Relaxed surfaces of Fe6AlGe (P4/mmm)

Miller indices refer to the conventional cell with roughly a = 3.6 Å, c = 7.3 Å. A slab's termination, or an adsorbate's site, needn't be the most stable one. Unless it was free, the lattice is the bulk crystal's, which may come from another functional.

A (112) slab (5 Al, 30 Fe and 5 Ge atoms, net moment 75.9 μB), relaxed in r2SCAN:
40
Lattice="5.1563 0 0 0 8.9387 0 0 0 22.5668" pbc="T T F"
Ge 0 1.486 6.817
Al 2.578 5.954 6.846
Fe 2.578 1.516 7.09
Fe 1.33 3.67 7.129
Fe 3.826 3.67 7.129
Fe 1.273 8.199 7.142
Fe 3.884 8.199 7.142
Fe 0 5.989 7.191
Fe 2.578 4.492 9.147
Fe 0 0.011 9.175
Ge 2.578 0.017 9.195
Fe 1.281 2.224 9.163
Fe 3.875 2.224 9.163
Al 0 4.456 9.192
Fe 1.3 6.711 9.171
Fe 3.857 6.711 9.171
Fe 1.292 0.756 11.291
Fe 3.865 0.756 11.291
Fe 0 2.99 11.283
Al 2.578 2.99 11.283
Fe 1.292 5.224 11.275
Fe 3.865 5.224 11.275
Ge 0 7.459 11.283
Fe 2.578 7.459 11.283
Al 0 1.524 13.375
Fe 2.578 1.488 13.42
Fe 1.281 3.756 13.403
Fe 3.875 3.756 13.403
Fe 0 5.969 13.392
Ge 2.578 5.963 13.371
Fe 1.3 8.208 13.395
Fe 3.857 8.208 13.395
Fe 1.33 2.31 15.438
Fe 3.826 2.31 15.438
Fe 1.273 6.719 15.424
Fe 3.884 6.719 15.424
Fe 0 8.93 15.376
Fe 2.578 4.464 15.477
Al 2.578 0.026 15.721
Ge 0 4.494 15.75

A (112) slab with O added as an adsorbate (10 Al, 60 Fe, 10 Ge and 1 O atoms, net moment 152.2 μB), relaxed in r2SCAN with the first 48 atoms held:
81
Lattice="-10.3125 0 0 -5.1563 -8.9387 0 0 0 22.5668" pbc="T T F"
Ge -10.313 -7.453 5.567
Ge -5.156 -7.453 5.567
Al -7.734 -2.984 5.596
Al -2.578 -2.984 5.596
Fe -12.891 -7.423 5.84
Fe -7.734 -7.423 5.84
Fe -11.643 -5.269 5.879
Fe -8.982 -5.269 5.879
Fe -6.487 -5.269 5.879
Fe -3.826 -5.269 5.879
Fe -10.313 -2.95 5.941
Fe -5.156 -2.95 5.941
Fe -9.04 -0.739 5.892
Fe -6.429 -0.739 5.892
Fe -3.884 -0.739 5.892
Fe -1.273 -0.739 5.892
Ge -12.891 -8.922 7.945
Fe -10.313 -8.927 7.925
Ge -7.734 -8.922 7.945
Fe -5.156 -8.927 7.925
Fe -11.593 -6.715 7.913
Fe -9.032 -6.715 7.913
Fe -6.437 -6.715 7.913
Fe -3.875 -6.715 7.913
Al -10.313 -4.482 7.942
Al -5.156 -4.482 7.942
Fe -7.734 -4.447 7.897
Fe -2.578 -4.447 7.897
Fe -9.013 -2.228 7.921
Fe -6.456 -2.228 7.921
Fe -3.857 -2.228 7.921
Fe -1.3 -2.228 7.921
Fe -14.177 -8.183 10.041
Fe -11.604 -8.183 10.041
Fe -9.021 -8.183 10.041
Fe -6.448 -8.183 10.041
Al -12.891 -5.949 10.033
Fe -10.313 -5.949 10.033
Al -7.734 -5.949 10.033
Fe -5.156 -5.949 10.033
Fe -11.604 -3.715 10.025
Fe -9.021 -3.715 10.025
Fe -6.448 -3.715 10.025
Fe -3.865 -3.715 10.025
Ge -10.313 -1.479 10.033
Fe -7.734 -1.479 10.033
Ge -5.156 -1.479 10.033
Fe -2.578 -1.479 10.033
Al -10.305 -7.426 12.136
Al -5.164 -7.426 12.136
Fe -9.032 -5.191 12.134
Fe -6.437 -5.191 12.134
Fe -10.312 -2.97 12.127
Ge -7.734 -2.976 12.11
Fe -5.157 -2.97 12.127
Ge -2.578 -2.97 12.145
Fe -9.015 -0.725 12.138
Fe -6.454 -0.725 12.138
Fe -3.856 -0.73 12.147
Fe -1.3 -0.73 12.147
Fe -12.891 -7.446 12.192
Fe -7.734 -7.449 12.158
Fe -11.59 -5.185 12.173
Fe -3.879 -5.185 12.173
Fe -9.029 -2.213 14.141
Fe -6.439 -2.213 14.141
Fe -8.97 -6.633 14.188
Fe -6.498 -6.633 14.188
Fe -7.734 -4.472 14.173
Fe -11.556 -2.204 14.187
Fe -3.913 -2.204 14.187
Fe -10.311 -0.037 14.155
Fe -5.158 -0.037 14.155
Fe -11.537 -6.702 14.266
Fe -3.932 -6.702 14.266
Fe -2.578 -4.392 14.276
Ge -10.22 -4.392 14.447
Ge -5.249 -4.392 14.447
Al -7.734 -0.058 14.419
Al -7.734 -8.916 14.455
O -12.891 -5.958 15.35

A (112) slab with O added as an adsorbate (10 Al, 60 Fe, 10 Ge and 1 O atoms, net moment 151.4 μB), relaxed in r2SCAN with the first 48 atoms held:
81
Lattice="-10.3125 0 0 -5.1563 -8.9387 0 0 0 22.5668" pbc="T T F"
Ge -10.313 -7.453 5.567
Ge -5.156 -7.453 5.567
Al -7.734 -2.984 5.596
Al -2.578 -2.984 5.596
Fe -12.891 -7.423 5.84
Fe -7.734 -7.423 5.84
Fe -11.643 -5.269 5.879
Fe -8.982 -5.269 5.879
Fe -6.487 -5.269 5.879
Fe -3.826 -5.269 5.879
Fe -10.313 -2.95 5.941
Fe -5.156 -2.95 5.941
Fe -9.04 -0.739 5.892
Fe -6.429 -0.739 5.892
Fe -3.884 -0.739 5.892
Fe -1.273 -0.739 5.892
Ge -12.891 -8.922 7.945
Fe -10.313 -8.927 7.925
Ge -7.734 -8.922 7.945
Fe -5.156 -8.927 7.925
Fe -11.593 -6.715 7.913
Fe -9.032 -6.715 7.913
Fe -6.437 -6.715 7.913
Fe -3.875 -6.715 7.913
Al -10.313 -4.482 7.942
Al -5.156 -4.482 7.942
Fe -7.734 -4.447 7.897
Fe -2.578 -4.447 7.897
Fe -9.013 -2.228 7.921
Fe -6.456 -2.228 7.921
Fe -3.857 -2.228 7.921
Fe -1.3 -2.228 7.921
Fe -14.177 -8.183 10.041
Fe -11.604 -8.183 10.041
Fe -9.021 -8.183 10.041
Fe -6.448 -8.183 10.041
Al -12.891 -5.949 10.033
Fe -10.313 -5.949 10.033
Al -7.734 -5.949 10.033
Fe -5.156 -5.949 10.033
Fe -11.604 -3.715 10.025
Fe -9.021 -3.715 10.025
Fe -6.448 -3.715 10.025
Fe -3.865 -3.715 10.025
Ge -10.313 -1.479 10.033
Fe -7.734 -1.479 10.033
Ge -5.156 -1.479 10.033
Fe -2.578 -1.479 10.033
Al -10.318 -7.418 12.118
Fe -7.734 -7.444 12.138
Al -5.15 -7.418 12.118
Fe -9.037 -5.187 12.122
Fe -6.432 -5.187 12.122
Ge -7.734 -2.97 12.104
Ge -2.578 -2.967 12.127
Fe -12.891 -7.45 12.17
Fe -11.608 -5.177 12.169
Fe -3.86 -5.177 12.169
Fe -10.317 -2.965 12.154
Fe -5.152 -2.965 12.154
Fe -9.012 -0.727 12.155
Fe -6.457 -0.727 12.155
Fe -3.859 -0.737 12.161
Fe -1.297 -0.737 12.161
Fe -10.31 -8.933 14.143
Fe -5.159 -8.933 14.143
Fe -8.977 -6.647 14.142
Fe -6.492 -6.647 14.142
Fe -7.734 -4.48 14.147
Fe -11.629 -6.622 14.19
Fe -3.839 -6.622 14.19
Fe -9.024 -2.226 14.172
Fe -6.444 -2.226 14.172
Fe -11.482 -2.197 14.281
Fe -3.987 -2.197 14.281
Al -7.734 -8.841 14.396
Fe -12.891 -4.508 14.359
Ge -10.224 -4.495 14.434
Ge -5.245 -4.495 14.434
Al -12.891 -8.902 14.458
O -2.578 -2.843 15.352

A (112) slab with O added as an adsorbate (10 Al, 60 Fe, 10 Ge and 1 O atoms, net moment 151.8 μB), relaxed in r2SCAN with the first 48 atoms held:
81
Lattice="-10.3125 0 0 -5.1563 -8.9387 0 0 0 22.5668" pbc="T T F"
Ge -10.313 -7.453 5.567
Ge -5.156 -7.453 5.567
Al -7.734 -2.984 5.596
Al -2.578 -2.984 5.596
Fe -12.891 -7.423 5.84
Fe -7.734 -7.423 5.84
Fe -11.643 -5.269 5.879
Fe -8.982 -5.269 5.879
Fe -6.487 -5.269 5.879
Fe -3.826 -5.269 5.879
Fe -10.313 -2.95 5.941
Fe -5.156 -2.95 5.941
Fe -9.04 -0.739 5.892
Fe -6.429 -0.739 5.892
Fe -3.884 -0.739 5.892
Fe -1.273 -0.739 5.892
Ge -12.891 -8.922 7.945
Fe -10.313 -8.927 7.925
Ge -7.734 -8.922 7.945
Fe -5.156 -8.927 7.925
Fe -11.593 -6.715 7.913
Fe -9.032 -6.715 7.913
Fe -6.437 -6.715 7.913
Fe -3.875 -6.715 7.913
Al -10.313 -4.482 7.942
Al -5.156 -4.482 7.942
Fe -7.734 -4.447 7.897
Fe -2.578 -4.447 7.897
Fe -9.013 -2.228 7.921
Fe -6.456 -2.228 7.921
Fe -3.857 -2.228 7.921
Fe -1.3 -2.228 7.921
Fe -14.177 -8.183 10.041
Fe -11.604 -8.183 10.041
Fe -9.021 -8.183 10.041
Fe -6.448 -8.183 10.041
Al -12.891 -5.949 10.033
Fe -10.313 -5.949 10.033
Al -7.734 -5.949 10.033
Fe -5.156 -5.949 10.033
Fe -11.604 -3.715 10.025
Fe -9.021 -3.715 10.025
Fe -6.448 -3.715 10.025
Fe -3.865 -3.715 10.025
Ge -10.313 -1.479 10.033
Fe -7.734 -1.479 10.033
Ge -5.156 -1.479 10.033
Fe -2.578 -1.479 10.033
Al -10.313 -7.417 12.125
Al -5.156 -7.429 12.14
Fe -10.313 -2.977 12.143
Ge -7.737 -2.978 12.112
Fe -5.156 -2.979 12.107
Ge -2.576 -2.978 12.112
Fe -6.453 -0.725 12.121
Fe -3.859 -0.725 12.121
Fe -12.9 -7.438 12.176
Fe -7.725 -7.438 12.176
Fe -11.589 -5.184 12.154
Fe -9.036 -5.184 12.154
Fe -6.441 -5.201 12.17
Fe -3.872 -5.201 12.17
Fe -9.02 -0.727 12.161
Fe -1.293 -0.727 12.161
Fe -6.421 -2.195 14.114
Fe -3.891 -2.195 14.114
Fe -5.156 -0.025 14.119
Fe -11.638 -6.646 14.185
Fe -8.987 -6.646 14.185
Fe -7.726 -4.468 14.224
Fe -2.586 -4.468 14.224
Fe -11.591 -2.221 14.174
Fe -9.034 -2.221 14.174
Fe -14.109 -6.594 14.306
Fe -6.516 -6.594 14.306
Fe -10.313 -0.104 14.258
Ge -5.156 -4.333 14.431
Al -7.664 -0.013 14.398
Al -2.649 -0.013 14.398
Ge -10.313 -4.453 14.494
O -5.156 -7.485 15.311

A (112) slab (10 Al, 60 Fe and 10 Ge atoms, net moment 151.6 μB), relaxed in r2SCAN with the first 48 atoms held:
80
Lattice="-10.3125 0 0 -5.1563 -8.9387 0 0 0 22.5668" pbc="T T F"
Ge -10.313 -7.453 5.567
Ge -5.156 -7.453 5.567
Al -7.734 -2.984 5.596
Al -2.578 -2.984 5.596
Fe -12.891 -7.423 5.84
Fe -7.734 -7.423 5.84
Fe -11.643 -5.269 5.879
Fe -8.982 -5.269 5.879
Fe -6.487 -5.269 5.879
Fe -3.826 -5.269 5.879
Fe -10.313 -2.95 5.941
Fe -5.156 -2.95 5.941
Fe -9.04 -0.739 5.892
Fe -6.429 -0.739 5.892
Fe -3.884 -0.739 5.892
Fe -1.273 -0.739 5.892
Ge -12.891 -8.922 7.945
Fe -10.313 -8.927 7.925
Ge -7.734 -8.922 7.945
Fe -5.156 -8.927 7.925
Fe -11.593 -6.715 7.913
Fe -9.032 -6.715 7.913
Fe -6.437 -6.715 7.913
Fe -3.875 -6.715 7.913
Al -10.313 -4.482 7.942
Al -5.156 -4.482 7.942
Fe -7.734 -4.447 7.897
Fe -2.578 -4.447 7.897
Fe -9.013 -2.228 7.921
Fe -6.456 -2.228 7.921
Fe -3.857 -2.228 7.921
Fe -1.3 -2.228 7.921
Fe -14.177 -8.183 10.041
Fe -11.604 -8.183 10.041
Fe -9.021 -8.183 10.041
Fe -6.448 -8.183 10.041
Al -12.891 -5.949 10.033
Fe -10.313 -5.949 10.033
Al -7.734 -5.949 10.033
Fe -5.156 -5.949 10.033
Fe -11.604 -3.715 10.025
Fe -9.021 -3.715 10.025
Fe -6.448 -3.715 10.025
Fe -3.865 -3.715 10.025
Ge -10.313 -1.479 10.033
Fe -7.734 -1.479 10.033
Ge -5.156 -1.479 10.033
Fe -2.578 -1.479 10.033
Al -10.312 -7.414 12.124
Al -5.156 -7.414 12.124
Fe -10.313 -2.972 12.139
Ge -7.734 -2.974 12.121
Fe -5.156 -2.972 12.139
Ge -2.578 -2.975 12.121
Fe -9.013 -0.73 12.145
Fe -6.456 -0.73 12.145
Fe -3.857 -0.73 12.146
Fe -1.3 -0.73 12.146
Fe -12.891 -7.451 12.169
Fe -7.734 -7.45 12.171
Fe -11.595 -5.182 12.153
Fe -9.032 -5.182 12.154
Fe -6.436 -5.182 12.154
Fe -3.874 -5.182 12.153
Fe -10.312 -0.003 14.122
Fe -5.157 -0.003 14.122
Fe -11.643 -6.624 14.184
Fe -8.982 -6.628 14.187
Fe -6.486 -6.628 14.187
Fe -3.826 -6.624 14.184
Fe -12.891 -4.474 14.234
Fe -7.734 -4.475 14.227
Fe -11.585 -2.218 14.17
Fe -9.043 -2.215 14.172
Fe -6.426 -2.215 14.172
Fe -3.884 -2.218 14.17
Al -12.891 -8.91 14.468
Al -7.734 -8.914 14.469
Ge -10.311 -4.44 14.503
Ge -5.158 -4.44 14.503
